Relaxed structures from a DFT study of these cases:
- an O vacancy with added H near the interface of nitrided SiO2 on the polar faces of 4H-SiC
- an O vacancy near the interface of nitrided SiO2 on the polar faces of 4H-SiC

They can include metastable forms and reference structures, such as a clean host or a free molecule. Learned potentials proposed many of the starting structures, and made any amorphous part.

A periodic cell (C83H4N13O62Si122, charge +1), relaxed in r2SCAN:
284
Lattice="11.0972 0 0 -0.4268 11.089 0 -0.4669 -0.38 26.8402" pbc="T T T"
C 7.993 0.703 0.558
C 2.034 2.061 0.73
C 3.293 7.29 0.711
C 0.215 7.95 0.705
C 10.137 2.941 0.813
C 6.349 6.516 0.771
N 5.013 1.379 0.942
C 1.223 5.059 0.882
N 8.383 8.787 0.906
N 5.413 9.567 0.884
N 10.551 10.972 0.916
N 7.103 3.609 0.991
N 4.201 4.285 0.991
N 9.258 5.824 1.026
N 2.457 10.251 0.959
Si 9.736 1.137 1.321
Si 5.035 7.853 1.292
Si 2.001 8.552 1.347
Si 10.054 9.29 1.311
Si 7.112 10.009 1.266
Si 1.584 0.326 1.373
Si 6.689 1.903 1.364
Si 3.764 2.589 1.375
Si 0.771 3.333 1.44
Si 8.785 4.136 1.445
Si 2.952 5.516 1.44
Si 8.057 7.076 1.418
Si 4.146 10.759 1.374
Si 5.85 4.778 1.45
Si -0.15 6.25 1.482
C 9.692 1.134 3.231
C 5.002 7.773 3.213
C 1.999 8.498 3.248
C 10.133 9.24 3.231
C 7.138 10.029 3.202
C 1.585 0.379 3.268
C 6.718 1.857 3.26
C 3.72 2.592 3.276
C 0.753 3.334 3.311
C 8.84 4.088 3.317
C 5.864 4.828 3.321
C 2.889 5.564 3.312
C -0.111 6.287 3.336
C 7.989 7.056 3.297
C 4.149 10.733 3.265
Si 6.284 0.139 3.888
Si 3.294 0.87 3.903
Si 0.307 1.605 3.899
Si 8.416 2.353 3.902
Si 5.433 3.089 3.91
Si 2.461 3.829 3.926
Si 10.555 4.561 3.938
Si 7.567 5.327 3.935
Si 4.59 6.063 3.917
Si 1.598 6.787 3.921
Si 9.699 7.538 3.92
Si 6.708 8.297 3.869
Si 3.717 9.005 3.873
Si 0.729 9.74 3.887
Si 8.846 10.489 3.86
C 6.283 0.136 5.794
C 3.297 0.873 5.803
C 0.309 1.609 5.799
C 8.422 2.351 5.802
C 5.437 3.092 5.805
C 2.454 3.834 5.817
C 10.558 4.568 5.824
C 7.57 5.321 5.822
C 4.586 6.062 5.81
C 1.595 6.791 5.817
C 9.699 7.536 5.813
C 6.705 8.281 5.783
C 3.718 9.002 5.786
C 0.735 9.739 5.792
C 8.846 10.483 5.776
Si 1.59 0.373 6.413
Si 9.7 1.114 6.412
Si 6.715 1.858 6.417
Si 3.732 2.598 6.421
Si 0.744 3.335 6.424
Si 8.846 4.08 6.425
Si 5.861 4.823 6.424
Si 2.88 5.563 6.427
Si -0.118 6.302 6.427
Si 7.989 7.049 6.426
Si 5.004 7.784 6.42
Si 2.014 8.515 6.429
Si 10.127 9.258 6.423
Si 7.137 9.997 6.411
Si 4.148 10.726 6.415
C 1.592 0.372 8.305
C 9.703 1.112 8.305
C 6.715 1.861 8.31
C 3.734 2.601 8.313
C 0.747 3.338 8.317
C 8.845 4.083 8.311
C 5.86 4.823 8.317
C 2.879 5.564 8.32
C -0.121 6.304 8.316
C 7.992 7.045 8.326
C 5.003 7.779 8.318
C 2.01 8.515 8.337
C 10.129 9.259 8.325
C 7.136 9.993 8.311
C 4.144 10.723 8.319
Si -0.108 -0.108 8.949
Si 7.994 0.628 8.935
Si 5.009 1.359 8.927
Si 2.03 2.086 8.917
Si 10.121 2.843 8.91
Si 7.139 3.589 8.935
Si 4.159 4.33 8.94
Si 1.166 5.084 8.922
Si 9.276 5.806 8.948
Si 6.283 6.549 8.947
Si 8.421 8.773 8.949
Si 5.429 9.496 8.949
Si 3.299 7.29 8.951
Si 0.299 8.018 8.968
Si 2.434 10.238 8.965
C 7.993 0.632 10.831
C 5.011 1.349 10.824
C 2.042 2.08 10.807
C 10.128 2.844 10.793
C 7.143 3.591 10.83
C 1.171 5.092 10.813
C 6.286 6.549 10.85
C 8.422 8.781 10.849
C -0.102 -0.101 10.858
C 4.164 4.333 10.855
C 9.278 5.801 10.855
C 3.295 7.295 10.864
C 0.284 8.008 10.89
C 5.421 9.488 10.855
C 2.422 10.233 10.889
Si 0.757 3.339 11.3
Si 9.706 1.128 11.442
Si 6.711 1.867 11.437
Si 3.748 2.583 11.405
Si 8.859 4.067 11.445
Si 2.874 5.578 11.437
Si 1.585 0.39 11.533
Si 5.887 4.827 11.479
Si -0.125 6.271 11.53
Si 7.999 7.054 11.453
Si 5.005 7.762 11.502
Si 1.985 8.499 11.508
Si 10.123 9.277 11.497
Si 7.126 10.001 11.462
Si 4.142 10.719 11.471
C 0.815 3.342 13.121
C 9.7 1.152 13.319
C 6.685 1.87 13.304
C 3.772 2.593 13.34
C 8.872 4.038 13.339
C 8.007 7.065 13.321
C 5.926 4.84 13.399
C 2.885 5.565 13.41
C 4.986 7.74 13.428
C 1.969 8.474 13.395
C 10.116 9.312 13.41
C 7.106 10.011 13.352
C 4.125 10.714 13.365
C 1.573 0.42 13.546
C -0.141 6.227 13.507
Si 2.474 3.817 13.552
Si 8.386 2.341 13.92
Si 7.676 5.34 13.937
Si 6.246 0.155 13.959
Si 3.325 0.881 14.023
Si 0.261 1.771 13.991
Si 5.484 3.134 14.001
Si 10.61 4.359 14.003
Si 9.677 7.591 13.995
Si 6.711 8.274 13.992
Si 3.686 8.982 13.952
Si 8.794 10.545 13.959
Si 4.612 5.996 14.068
Si 1.557 6.734 14.12
Si 0.721 9.733 14.105
C -0.052 3.044 15.425
O 7.993 5.448 15.549
H 6.718 8.266 15.473
O 3.626 1.018 15.636
O 8.323 2.18 15.555
O 3.496 8.947 15.575
O 8.546 10.746 15.592
N 6.277 0.399 15.701
O 4.568 5.691 15.698
N 9.508 7.795 15.702
N 5.388 3.114 15.752
H 0.947 3.334 15.795
N 0.751 9.425 15.847
N 1.65 6.788 15.891
Si 7.898 0.743 16.21
Si 5.057 1.478 16.309
H 10.403 2.869 16.279
Si 2.151 8.438 16.331
Si 8.994 6.34 16.466
Si 5.026 4.507 16.745
O 10.37 5.474 16.745
Si -0.615 8.795 16.733
Si 0.624 6.277 17.228
O 6.136 5.183 17.72
O 7.902 0.875 17.784
O 3.918 3.938 17.824
O 8.215 6.794 17.772
O 0.049 7.711 17.754
O 9.761 9.714 17.846
O 4.91 1.534 17.921
O 2.615 8.411 17.853
O 1.177 5.671 18.642
Si 6.872 6.361 18.552
O 5.943 7.679 18.711
O 0.283 0.671 18.839
Si 3.998 2.605 18.77
O 2.518 1.999 18.964
Si 10.013 10.493 19.241
Si 7.616 0.397 19.299
O 6.028 10.347 19.338
Si 2.474 8.864 19.389
O 2.073 10.429 19.362
Si 1.727 0.751 19.579
O 9.003 -0.22 19.803
Si 5.537 8.845 19.769
O 7.441 5.816 19.951
O 3.948 8.795 20.03
O 7.405 1.752 20.146
O 10.148 6.223 20.132
Si 0.689 6.386 20.065
O 1.433 7.849 20.12
O 4.625 2.827 20.229
O -0.374 9.826 20.573
Si 8.81 5.527 20.774
O 8.929 3.9 20.879
O 1.435 0.871 21.18
O 6.243 8.45 21.158
Si 7.915 2.721 21.358
O 1.199 5.656 21.418
Si 5.125 2.632 21.756
Si 0.217 10.687 21.845
O 6.544 3.402 21.914
O 5.438 1.088 22.162
O 8.576 6.149 22.236
O 7.608 10.427 22.168
O 8.642 1.843 22.511
Si 6.615 9.212 22.52
O 10.533 0.07 22.782
O 3.978 3.134 22.761
O 1.266 9.912 22.808
Si 8.974 0.337 23.013
Si 1.299 5.786 23.024
O 5.314 9.82 23.254
Si 5.282 0.247 23.54
Si 7.732 6.617 23.512
O 2.358 6.924 23.461
O 7.34 8.17 23.475
O 1.829 4.377 23.579
O 6.4 5.71 23.679
O -0.095 6.138 23.75
O 3.721 0.233 23.875
Si 3.188 3.667 24.057
Si 2.042 10.362 24.168
O 8.627 0.015 24.579
O 4.598 7.322 24.722
O 6.143 0.874 24.785
O 4.205 4.683 24.798
Si 5.303 5.864 24.846
O 8.638 6.536 24.828
Si 3 7.529 24.807
O 2.581 9.065 24.943
O 1.511 0.132 25.139
O 2.659 2.533 25.085
Si 10.129 6.055 25.111
O -0.047 2.162 25.222
O 8.275 2.371 25.363
Si 7.605 0.869 25.52
O 9.989 4.472 25.478
Si 1.43 1.654 25.692
Si 9.741 2.914 25.832
O 2.528 6.707 26.136
O -0.284 7.147 26.137
O 6.141 5.858 26.224
H 0.799 4.685 26.632

A periodic cell (C83H4N13O62Si122, charge -1), relaxed in r2SCAN:
284
Lattice="11.0972 0 0 -0.4268 11.089 0 -0.4669 -0.38 26.8402" pbc="T T T"
C 8.003 0.704 0.552
C 2.043 2.057 0.725
C 3.301 7.284 0.697
C 0.221 7.943 0.689
C 10.148 2.939 0.808
C 6.356 6.509 0.756
N 5.022 1.372 0.936
C 1.232 5.054 0.873
N 8.391 8.781 0.895
N 5.423 9.562 0.874
N 10.56 10.966 0.907
N 7.111 3.602 0.983
N 4.21 4.279 0.981
N 9.265 5.817 1.015
N 2.467 10.245 0.95
Si 9.746 1.132 1.317
Si 5.044 7.847 1.285
Si 2.009 8.545 1.339
Si 10.063 9.284 1.306
Si 7.121 10.004 1.262
Si 1.594 0.32 1.37
Si 6.698 1.897 1.365
Si 3.775 2.583 1.374
Si 0.781 3.328 1.438
Si 8.793 4.13 1.444
Si 5.859 4.771 1.445
Si 2.961 5.51 1.435
Si 8.064 7.07 1.411
Si 4.156 10.752 1.373
Si -0.143 6.244 1.472
C 9.702 1.127 3.222
C 5.011 7.764 3.203
C 2.01 8.489 3.236
C 10.143 9.231 3.219
C 7.147 10.022 3.193
C 1.596 0.37 3.259
C 6.728 1.848 3.254
C 3.731 2.583 3.269
C 0.764 3.326 3.303
C 8.849 4.08 3.309
C 5.874 4.821 3.31
C 2.901 5.556 3.302
C -0.102 6.28 3.323
C 7.997 7.049 3.285
C 4.16 10.725 3.259
Si 6.295 0.131 3.891
Si 3.305 0.861 3.904
Si 0.318 1.596 3.897
Si 8.426 2.344 3.903
Si 5.445 3.081 3.911
Si 2.472 3.821 3.925
Si 10.566 4.554 3.934
Si 7.575 5.32 3.934
Si 4.602 6.055 3.916
Si 1.609 6.778 3.918
Si 9.708 7.53 3.916
Si 6.717 8.289 3.87
Si 3.728 8.996 3.873
Si 0.74 9.73 3.885
Si 8.856 10.479 3.857
C 6.296 0.126 5.79
C 3.309 0.861 5.796
C 0.32 1.595 5.787
C 8.433 2.339 5.794
C 5.452 3.082 5.798
C 2.467 3.823 5.806
C 10.569 4.558 5.811
C 7.578 5.313 5.812
C 4.6 6.052 5.801
C 1.607 6.779 5.806
C 9.708 7.525 5.801
C 6.715 8.271 5.778
C 3.731 8.991 5.78
C 0.746 9.724 5.781
C 8.856 10.468 5.763
Si 1.6 0.358 6.412
Si 9.711 1.097 6.409
Si 6.728 1.848 6.429
Si 3.747 2.588 6.424
Si 0.756 3.323 6.422
Si 8.854 4.073 6.422
Si 5.873 4.812 6.435
Si 2.896 5.552 6.428
Si -0.108 6.293 6.425
Si 7.999 7.038 6.433
Si 5.015 7.772 6.429
Si 2.027 8.501 6.434
Si 10.137 9.246 6.425
Si 7.149 9.986 6.419
Si 4.161 10.717 6.424
C 1.604 0.35 8.29
C 9.712 1.089 8.286
C 6.729 1.849 8.315
C 3.753 2.589 8.298
C 0.757 3.322 8.298
C 8.851 4.075 8.291
C 5.871 4.808 8.319
C 2.899 5.549 8.302
C -0.111 6.295 8.299
C 8.004 7.031 8.322
C 5.015 7.764 8.318
C 2.027 8.497 8.329
C 10.14 9.245 8.317
C 7.15 9.98 8.311
C 4.162 10.713 8.317
Si 2.055 2.064 8.904
Si 10.116 2.823 8.886
Si 1.185 5.081 8.907
Si -0.096 -0.123 8.957
Si 8.009 0.615 8.951
Si 5.02 1.353 8.952
Si 7.155 3.579 8.953
Si 4.166 4.313 8.961
Si 9.291 5.791 8.955
Si 6.295 6.533 8.962
Si 3.31 7.265 8.971
Si 0.313 8.007 8.973
Si 8.435 8.757 8.961
Si 5.443 9.481 8.96
Si 2.452 10.221 8.968
C 10.109 2.817 10.732
C 8.012 0.617 10.844
C 5.017 1.352 10.841
C 2.066 2.05 10.762
C 7.165 3.583 10.843
C 1.188 5.089 10.763
C -0.088 -0.121 10.861
C 4.17 4.312 10.861
C 9.298 5.785 10.852
C 6.3 6.53 10.852
C 3.303 7.255 10.872
C 0.303 8 10.878
C 8.438 8.761 10.851
C 5.438 9.47 10.856
C 2.448 10.214 10.873
Si 0.754 3.319 11.177
Si 1.611 0.374 11.524
Si 9.733 1.124 11.463
Si 6.725 1.86 11.46
Si 3.728 2.585 11.477
Si 8.894 4.05 11.47
Si 5.889 4.806 11.497
Si 2.868 5.522 11.504
Si -0.095 6.258 11.526
Si 8.016 7.029 11.472
Si 5.01 7.736 11.513
Si 2.009 8.48 11.507
Si 10.138 9.253 11.52
Si 7.144 9.982 11.478
Si 4.164 10.712 11.475
C 0.752 3.312 12.898
C 6.71 1.871 13.326
C 8.022 7.035 13.326
C 9.75 1.147 13.358
C 3.714 2.592 13.38
C 8.932 4.036 13.383
C 5.924 4.814 13.397
C 2.851 5.483 13.431
C 4.992 7.71 13.429
C 1.997 8.473 13.383
C 10.127 9.27 13.431
C 7.133 9.992 13.359
C 4.162 10.701 13.358
C 1.614 0.389 13.505
C -0.092 6.229 13.466
Si 0.388 1.816 13.917
Si 8.435 2.346 13.948
Si 2.238 3.714 13.904
Si 3.71 8.975 13.945
Si 6.279 0.146 13.961
Si 3.354 0.87 14.016
Si 5.447 3.118 14.008
Si -0.34 4.373 13.96
Si 7.682 5.316 13.968
Si 6.729 8.242 14.003
Si 8.829 10.524 13.978
Si 4.575 5.946 14.06
Si 1.605 6.722 14.1
Si 9.69 7.525 14.061
Si 0.734 9.712 14.106
C 0.783 3.253 15.215
H 6.729 8.256 15.478
O 3.652 0.96 15.639
O 8.409 2.174 15.585
O 7.909 5.407 15.56
O 3.518 8.983 15.568
O 8.563 10.723 15.608
N 6.312 0.402 15.704
O 4.562 5.667 15.694
N 9.528 7.661 15.746
N 5.393 3.099 15.772
N 0.755 9.393 15.847
N 1.744 6.801 15.866
Si 7.934 0.741 16.21
Si 5.068 1.46 16.304
H 0.776 3.227 16.303
Si 2.178 8.442 16.315
O 10.53 5.427 16.49
Si 8.912 6.088 16.701
Si -0.621 8.686 16.716
Si 5.025 4.505 16.752
Si 0.679 6.219 17.129
O 7.926 7.165 17.556
O 0.087 7.624 17.742
O 7.912 0.857 17.789
O 3.905 3.915 17.823
H 8.749 5.039 17.776
O 6.062 5.225 17.766
O 2.659 8.418 17.844
O 4.887 1.499 17.92
O 9.838 9.657 17.855
Si 6.798 6.493 18.472
O 1.202 5.627 18.593
Si 3.961 2.574 18.737
O 5.719 7.679 18.777
O 0.162 0.715 18.902
O 2.463 1.997 18.925
Si 9.977 10.452 19.236
Si 7.589 0.356 19.278
O 1.936 10.43 19.263
O 5.95 10.369 19.334
Si 2.417 8.888 19.354
Si 1.651 0.767 19.543
Si 5.423 8.888 19.793
O 8.508 10.736 19.779
O 7.456 5.987 19.868
Si 0.694 6.373 19.979
O 7.408 1.708 20.144
O 10.157 6.229 20.085
O 1.407 7.848 20.086
O 3.841 8.928 20.109
O 4.568 2.755 20.221
O -0.404 9.828 20.598
Si 8.785 5.566 20.666
O 8.861 3.93 20.779
O 1.448 0.867 21.167
O 6.156 8.513 21.181
Si 7.896 2.737 21.301
O 1.2 5.662 21.367
Si 5.107 2.598 21.729
Si 0.206 10.704 21.836
O 6.514 3.393 21.865
O 5.442 1.067 22.176
O 8.572 6.123 22.175
O 7.597 10.464 22.174
O 8.642 1.893 22.483
Si 6.615 9.239 22.525
O 10.53 0.119 22.777
O 3.979 3.104 22.757
O 1.246 9.928 22.815
Si 8.969 0.386 22.992
Si 1.304 5.789 22.965
O 5.357 9.833 23.347
Si 7.748 6.61 23.449
O 2.365 6.918 23.436
O 7.379 8.171 23.422
O 1.836 4.38 23.534
Si 5.29 0.258 23.569
O 6.402 5.724 23.652
O -0.08 6.138 23.721
O 3.726 0.226 23.895
Si 3.186 3.67 24.032
Si 2.036 10.361 24.166
O 8.623 0.061 24.563
O 4.597 7.325 24.709
O 6.135 0.924 24.807
O 4.208 4.69 24.767
Si 5.311 5.869 24.822
O 8.648 6.519 24.774
Si 2.997 7.52 24.787
O 2.565 9.052 24.931
O 1.515 0.135 25.144
O 2.65 2.551 25.076
Si 10.14 6.058 25.078
O -0.044 2.163 25.219
O 8.277 2.401 25.367
Si 7.606 0.898 25.52
O 10.011 4.479 25.469
Si 1.435 1.659 25.689
Si 9.751 2.924 25.831
O 2.532 6.698 26.121
O -0.288 7.151 26.115
O 6.143 5.854 26.205
H 0.809 4.679 26.623

A periodic cell (C83H4N13O62Si122, charge -1), relaxed in r2SCAN:
284
Lattice="11.0972 0 0 -0.4268 11.089 0 -0.4669 -0.38 26.8402" pbc="T T T"
C 7.992 0.707 0.546
C 2.026 2.05 0.724
C 6.333 6.523 0.737
C 3.268 7.276 0.676
C 0.189 7.963 0.73
C 10.133 2.943 0.794
N 5.008 1.38 0.93
C 1.211 5.06 0.877
N 8.374 8.793 0.897
N 5.405 9.573 0.867
N 2.452 10.253 0.948
N 10.542 10.973 0.913
N 7.095 3.612 0.969
N 4.188 4.285 0.982
N 9.248 5.826 1.016
Si 9.731 1.143 1.307
Si 6.683 1.906 1.344
Si 5.013 7.853 1.254
Si 1.989 8.55 1.324
Si 10.041 9.296 1.321
Si 7.102 10.013 1.251
Si 1.577 0.325 1.366
Si 3.754 2.588 1.357
Si 0.765 3.331 1.422
Si 8.781 4.138 1.423
Si 5.839 4.783 1.422
Si 2.939 5.518 1.429
Si 8.044 7.079 1.392
Si 4.139 10.761 1.358
Si -0.16 6.254 1.475
C 9.683 1.139 3.218
C 6.71 1.861 3.242
C 4.988 7.777 3.188
C 1.992 8.5 3.231
C 10.119 9.248 3.23
C 7.127 10.034 3.187
C 1.577 0.378 3.259
C 3.713 2.593 3.261
C 0.746 3.334 3.296
C 8.831 4.09 3.298
C 5.856 4.833 3.296
C 2.881 5.564 3.301
C -0.122 6.288 3.329
C 7.977 7.061 3.275
C 4.142 10.737 3.251
Si 6.694 8.301 3.85
Si 8.834 10.494 3.85
Si 6.275 0.145 3.874
Si 3.288 0.872 3.89
Si 0.3 1.607 3.885
Si 8.407 2.358 3.886
Si 5.426 3.094 3.892
Si 2.453 3.83 3.911
Si 10.547 4.562 3.922
Si 7.556 5.332 3.914
Si 4.582 6.068 3.897
Si 1.591 6.789 3.906
Si 9.686 7.541 3.905
Si 3.709 9.008 3.857
Si 0.722 9.74 3.876
C 6.276 0.143 5.78
C 3.291 0.877 5.788
C 0.301 1.611 5.78
C 8.412 2.356 5.783
C 5.433 3.099 5.786
C 2.448 3.837 5.798
C 10.549 4.571 5.804
C 7.558 5.329 5.8
C 4.582 6.068 5.79
C 1.589 6.795 5.8
C 9.687 7.541 5.795
C 6.695 8.288 5.766
C 3.712 9.008 5.771
C 0.728 9.74 5.776
C 8.835 10.487 5.758
Si 1.583 0.375 6.395
Si 9.69 1.116 6.391
Si 6.708 1.865 6.41
Si 3.729 2.605 6.406
Si 0.737 3.339 6.406
Si 8.834 4.089 6.402
Si 5.853 4.829 6.414
Si 2.878 5.567 6.41
Si -0.127 6.308 6.406
Si 7.978 7.055 6.412
Si 4.995 7.789 6.411
Si 2.01 8.517 6.418
Si 10.117 9.263 6.407
Si 7.128 10.004 6.401
Si 4.142 10.733 6.407
C 1.587 0.373 8.278
C 9.692 1.112 8.273
C 6.709 1.869 8.304
C 3.736 2.61 8.288
C 0.739 3.344 8.289
C 8.83 4.096 8.278
C 5.851 4.828 8.307
C 2.881 5.569 8.292
C -0.13 6.315 8.286
C 7.983 7.052 8.308
C 4.995 7.784 8.306
C 2.009 8.518 8.319
C 10.121 9.267 8.303
C 7.128 10.001 8.298
C 4.143 10.734 8.307
Si -0.114 -0.097 8.93
Si 7.989 0.636 8.93
Si 5 1.374 8.935
Si 2.038 2.087 8.886
Si 10.096 2.846 8.866
Si 7.134 3.6 8.933
Si 4.148 4.334 8.944
Si 1.168 5.103 8.889
Si 9.27 5.812 8.929
Si 6.274 6.553 8.94
Si 0.295 8.029 8.947
Si 8.414 8.78 8.935
Si 5.423 9.502 8.942
Si 2.433 10.243 8.949
Si 3.292 7.286 8.953
C 2.049 2.079 10.748
C 10.091 2.846 10.716
C -0.105 -0.087 10.836
C 7.992 0.642 10.829
C 4.997 1.376 10.831
C 7.143 3.607 10.829
C 1.171 5.116 10.752
C 9.276 5.81 10.832
C 6.279 6.553 10.837
C 8.418 8.788 10.83
C 5.418 9.493 10.844
C 4.152 4.337 10.855
C 3.284 7.279 10.861
C 0.283 8.027 10.856
C 2.428 10.24 10.861
Si 0.737 3.345 11.154
Si 9.714 1.153 11.437
Si 6.704 1.882 11.442
Si 8.87 4.074 11.44
Si 7.994 7.057 11.435
Si 1.595 0.405 11.5
Si 3.71 2.61 11.464
Si 5.87 4.831 11.481
Si 2.852 5.55 11.493
Si -0.116 6.286 11.488
Si 4.991 7.76 11.494
Si 1.989 8.506 11.483
Si 10.122 9.291 11.473
Si 7.124 10.008 11.454
Si 4.144 10.736 11.46
C 0.741 3.341 12.879
C 9.731 1.182 13.336
C 6.69 1.895 13.31
C 8.003 7.069 13.298
C 7.115 10.019 13.341
C 4.143 10.725 13.348
C 3.695 2.622 13.374
C 8.908 4.061 13.36
C 5.911 4.842 13.396
C 2.835 5.514 13.434
C -0.121 6.265 13.44
C 4.974 7.732 13.417
C 1.973 8.499 13.364
C 10.117 9.326 13.38
C 1.598 0.429 13.49
Si 6.26 0.17 13.947
Si 0.365 1.85 13.902
Si 8.412 2.369 13.93
Si 2.22 3.747 13.896
Si -0.367 4.396 13.908
Si 7.669 5.343 13.928
Si 3.689 8.997 13.924
Si 8.809 10.564 13.947
Si 3.34 0.899 14.008
Si 5.43 3.138 13.998
Si 9.682 7.597 13.954
Si 6.705 8.274 13.974
Si 4.562 5.972 14.071
Si 1.576 6.75 14.081
Si 0.723 9.757 14.067
C 0.741 3.309 15.201
O 7.959 5.471 15.54
H 6.717 8.268 15.454
O 3.491 8.97 15.544
O 3.645 0.981 15.632
O 8.393 2.2 15.569
O 8.557 10.75 15.581
N 6.304 0.417 15.688
O 4.584 5.688 15.713
N 9.503 7.801 15.659
N 5.388 3.112 15.758
N 1.648 6.823 15.848
N 0.739 9.451 15.811
Si 7.924 0.763 16.2
Si 5.063 1.474 16.302
H 0.724 3.284 16.29
Si 2.139 8.464 16.292
Si 8.999 6.342 16.429
O 10.374 5.467 16.67
Si -0.62 8.796 16.694
Si 5.05 4.505 16.758
Si 0.628 6.277 17.166
O 6.183 5.158 17.73
O 0.036 7.701 17.701
O 7.903 0.878 17.776
O 8.247 6.797 17.751
O 2.611 8.461 17.808
O 9.756 9.704 17.82
O 4.915 1.52 17.915
O 3.958 3.942 17.856
O 1.21 5.664 18.551
Si 6.93 6.335 18.56
O 5.971 7.633 18.719
O 0.292 0.656 18.794
Si 4.004 2.589 18.77
O 2.511 2.002 18.925
Si 10.017 10.487 19.211
Si 7.609 0.368 19.277
O 6.043 10.3 19.3
Si 2.468 8.866 19.357
O 2.094 10.443 19.369
Si 1.727 0.756 19.552
O 9.01 -0.221 19.776
Si 5.539 8.808 19.753
O 7.541 5.821 19.949
Si 0.803 6.321 20.035
O 1.405 7.862 20.034
O 3.95 8.771 19.986
O 7.352 1.691 20.154
O 4.608 2.753 20.244
O 10.252 6.13 20.18
O -0.375 9.837 20.55
O 8.893 3.821 20.818
Si 8.894 5.458 20.795
O 1.414 0.894 21.146
O 6.225 8.435 21.156
Si 7.883 2.674 21.346
O 1.517 5.637 21.277
Si 5.088 2.572 21.781
Si 0.22 10.7 21.817
O 6.515 3.334 21.929
O 7.649 10.378 22.144
O 5.372 1.021 22.199
O 8.588 6.036 22.265
H -0.128 4.567 22.432
O 8.616 1.804 22.501
Si 6.653 9.17 22.514
O 10.544 0.071 22.774
O 3.946 3.089 22.771
O 1.278 9.927 22.758
Si 1.013 5.454 22.891
Si 8.981 0.309 22.997
O 5.391 9.781 23.302
O 2.264 6.606 23.412
O 7.405 8.118 23.43
Si 7.731 6.548 23.514
Si 5.28 0.18 23.582
O 1.766 4.222 23.704
O 6.356 5.705 23.656
O -0.075 6.344 23.843
O 3.747 0.055 23.991
Si 3.168 3.61 24.089
Si 1.998 10.247 24.181
O 8.622 -0.006 24.565
Si 2.826 7.322 24.696
O 4.461 7.251 24.67
O 6.146 0.87 24.793
O 4.236 4.585 24.828
Si 5.243 5.843 24.814
O 8.575 6.463 24.872
O 2.374 8.865 24.888
O 1.487 0.067 25.141
O 2.735 2.416 25.12
Si 10.114 6.086 25.11
O -0.028 2.136 25.222
O 8.299 2.363 25.341
Si 7.616 0.869 25.503
O 10.024 4.478 25.468
Si 1.447 1.602 25.677
Si 9.766 2.921 25.804
O 2.471 6.584 26.137
O 6.107 5.899 26.187
O -0.361 7.183 26.183
H 0.793 4.696 26.627
